Relaxed surfaces of ScIr7 (Fm-3m)

Miller indices refer to the conventional cell with roughly a = 7.8 Å. A slab's termination, or an adsorbate's site, needn't be the most stable one. Unless it was free, the lattice is the bulk crystal's, which may come from another functional.

A (111) slab (14 Ir and 2 Sc atoms), relaxed in RPBE with the first 8 atoms held:
16
Lattice="5.5404 0 0 -2.7702 4.7981 0 0 0 21.6856" pbc="T T F"
Ir 1.376 0.794 6.252
Ir 4.165 0.794 6.252
Ir 0 3.199 6.301
Ir 2.77 3.21 6.252
Sc 0 0 8.462
Ir 2.77 0 8.462
Ir -1.385 2.399 8.462
Ir 1.385 2.399 8.462
Ir 0 1.62 10.711
Ir 2.77 1.599 10.709
Ir -1.367 3.988 10.711
Ir 1.367 3.988 10.711
Ir 1.403 0.81 12.89
Ir 4.137 0.81 12.89
Ir 2.77 3.178 12.89
Sc 0 3.199 13.218

A (111) slab with CO added as an adsorbate (1 C, 14 Ir, 1 O and 2 Sc atoms), relaxed in RPBE with the first 8 atoms held:
18
Lattice="5.5404 0 0 -2.7702 4.7981 0 0 0 21.6856" pbc="T T F"
Ir 1.376 0.794 6.252
Ir 4.165 0.794 6.252
Ir 0 3.199 6.301
Ir 2.77 3.21 6.252
Sc 0 0 8.462
Ir 2.77 0 8.462
Ir -1.385 2.399 8.462
Ir 1.385 2.399 8.462
Ir 0 1.618 10.701
Ir 2.769 1.601 10.712
Ir -1.373 3.997 10.729
Ir 1.372 3.997 10.729
Ir 1.398 0.811 12.871
Ir 4.14 0.811 12.871
Sc -0.001 3.216 13.147
Ir 2.769 3.187 13.089
C 2.77 3.143 14.938
O 2.77 3.126 16.107

A (111) slab with CO added as an adsorbate (1 C, 14 Ir, 1 O and 2 Sc atoms), relaxed in RPBE with the first 8 atoms held:
18
Lattice="5.5404 0 0 -2.7702 4.7981 0 0 0 21.6856" pbc="T T F"
Sc 0 3.199 5.966
Ir 1.404 0.811 6.281
Ir 4.136 0.811 6.281
Ir 2.77 3.176 6.281
Ir 0 1.599 8.462
Ir 2.77 1.599 8.462
Ir -1.385 3.998 8.462
Ir 1.385 3.998 8.462
Ir -1.381 2.398 10.71
Ir 1.38 2.399 10.709
Ir -0.001 4.791 10.709
Sc 2.769 4.796 10.733
Ir 1.372 0.79 12.894
Ir 4.166 0.79 12.894
Ir 2.769 3.208 12.894
Ir -0.002 3.196 13.062
C -0.002 3.207 14.918
O -0.004 3.219 16.079

A (111) slab (21 Ir and 3 Sc atoms), relaxed in r2SCAN with the first 8 atoms held:
24
Lattice="5.4788 0 0 -2.7394 4.7448 0 0 0 26.0836" pbc="T T F"
Ir 1.37 0.791 11.923
Ir 4.109 0.791 11.923
Sc 0 3.163 11.923
Ir 2.739 3.163 11.923
Ir 0 0 14.16
Ir 2.739 0 14.16
Ir -1.37 2.372 14.16
Ir 1.37 2.372 14.16
Sc 0 0 7.208
Ir 2.739 0.026 7.547
Ir 1.392 2.359 7.547
Ir 4.086 2.359 7.547
Ir 0 1.558 9.681
Ir 2.739 1.582 9.706
Ir -1.39 3.966 9.681
Ir 1.39 3.966 9.681
Ir 0 1.582 16.385
Sc 2.739 1.582 16.41
Ir -1.37 3.954 16.385
Ir 1.37 3.954 16.385
Ir 0 3.163 18.513
Ir 1.378 0.796 18.568
Ir 4.101 0.796 18.568
Ir 2.739 3.153 18.568

A (110) slab (28 Ir and 4 Sc atoms), relaxed in r2SCAN:
32
Lattice="5.4788 0 0 0 7.7482 0 0 0 25.8576" pbc="T T F"
Ir 1.377 1.886 7.649
Ir 4.102 1.886 7.649
Sc 2.739 4.003 8.596
Ir 0 3.818 8.907
Ir 0 7.744 8.917
Ir 2.739 0.035 8.966
Ir 1.355 5.796 10.1
Ir 4.124 5.796 10.1
Ir 1.39 1.949 10.231
Ir 4.089 1.949 10.231
Ir 2.739 3.882 11.503
Ir 0 3.886 11.597
Sc 0 7.732 11.575
Ir 2.739 7.744 11.617
Ir 1.361 1.94 12.933
Ir 4.118 1.94 12.933
Ir 1.378 5.815 12.924
Ir 4.1 5.815 12.924
Ir 0 3.87 14.241
Ir 2.739 0.012 14.26
Sc 2.739 3.858 14.282
Ir 0 0.007 14.354
Ir 1.35 5.823 15.626
Ir 4.129 5.823 15.626
Ir 1.385 1.922 15.758
Ir 4.094 1.922 15.758
Ir 0 3.909 16.892
Ir 2.739 3.87 16.94
Ir 2.739 7.692 16.951
Sc 0 0.129 17.262
Ir 1.363 5.76 18.209
Ir 4.116 5.76 18.209

A (331) slab (42 Ir and 6 Sc atoms), relaxed in r2SCAN with the first 24 atoms held:
48
Lattice="5.4788 0 0 2.7394 11.9408 0 0 0 26.4541" pbc="T T F"
Ir 2.739 5.028 11.005
Ir 5.479 5.028 11.005
Ir 4.109 10.998 11.005
Ir 6.849 10.998 11.005
Ir 2.739 1.257 11.894
Sc 5.479 1.257 11.894
Ir 4.109 7.227 11.894
Ir 6.849 7.227 11.894
Ir 1.37 3.457 12.783
Ir 4.109 3.457 12.783
Ir 2.739 9.427 12.783
Ir 5.479 9.427 12.783
Sc 2.739 5.656 13.671
Ir 5.479 5.656 13.671
Ir 4.109 11.627 13.671
Ir 6.849 11.627 13.671
Ir 2.739 1.885 14.56
Ir 5.479 1.885 14.56
Ir 4.109 7.856 14.56
Ir 6.849 7.856 14.56
Ir 1.37 4.085 15.449
Ir 4.109 4.085 15.449
Ir 2.739 10.055 15.449
Sc 5.479 10.055 15.449
Ir 1.376 2.199 7.648
Ir 4.103 2.2 7.648
Sc 2.739 4.478 8.129
Ir 5.479 4.407 8.439
Ir 5.479 0.638 9.325
Ir 2.74 0.687 9.346
Ir 4.128 6.547 9.301
Ir 6.83 6.547 9.301
Sc 5.479 8.885 9.896
Ir 1.393 2.844 10.141
Ir 4.086 2.844 10.141
Ir 2.74 8.773 10.224
Ir 5.479 6.31 16.23
Ir 1.35 0.34 16.298
Ir 4.128 0.34 16.298
Ir 2.74 6.281 16.274
Ir 2.739 2.459 17.146
Ir 4.122 8.492 17.16
Ir 6.835 8.492 17.16
Sc 5.478 2.7 17.384
Ir 5.479 10.633 18.012
Ir 2.74 10.682 17.982
Ir 1.356 0.848 18.819
Ir 4.123 0.848 18.819

A (211) slab (49 Ir and 7 Sc atoms), relaxed in r2SCAN with the first 24 atoms held:
56
Lattice="5.4788 0 0 0 13.4203 0 0 0 25.1804" pbc="T T F"
Ir 1.37 4.473 10.613
Ir 4.109 4.473 10.613
Ir 1.37 11.184 10.613
Ir 4.109 11.184 10.613
Ir 0 2.237 11.404
Ir 2.739 2.237 11.404
Ir 0 8.947 11.404
Sc 2.739 8.947 11.404
Ir 1.37 0 12.195
Ir 4.109 0 12.195
Ir 1.37 6.71 12.195
Ir 4.109 6.71 12.195
Sc 0 4.473 12.986
Ir 2.739 4.473 12.986
Ir 0 11.184 12.986
Ir 2.739 11.184 12.986
Ir 1.37 2.237 13.776
Ir 4.109 2.237 13.776
Ir 1.37 8.947 13.776
Ir 4.109 8.947 13.776
Ir 0 0 14.567
Sc 2.739 0 14.567
Ir 0 6.71 14.567
Ir 2.739 6.71 14.567
Ir 1.389 6.68 7.613
Ir 4.09 6.68 7.613
Ir 1.365 13.353 7.601
Ir 4.114 13.353 7.601
Sc 2.739 4.358 8.033
Ir 0 4.557 8.329
Ir 0 11.195 8.32
Ir 2.739 11.216 8.362
Ir 1.363 2.247 9.046
Ir 4.116 2.247 9.046
Ir 1.374 8.99 8.991
Ir 4.105 8.99 8.991
Sc 0 0.012 9.831
Ir 2.739 0.044 9.829
Ir 2.739 6.685 9.826
Ir 0 6.727 9.873
Ir 1.389 4.442 15.348
Ir 4.09 4.442 15.348
Ir 1.368 11.139 15.347
Ir 4.111 11.139 15.347
Ir 0 2.25 16.135
Ir 2.739 2.178 16.155
Ir 2.739 8.876 16.171
Sc 0 8.954 16.435
Ir 1.39 0.028 16.867
Ir 4.089 0.028 16.867
Ir 1.42 6.637 16.863
Ir 4.059 6.637 16.863
Ir 2.739 11.259 17.526
Ir 0 4.554 17.563
Ir 0 11.368 17.604
Sc 2.739 4.33 17.772
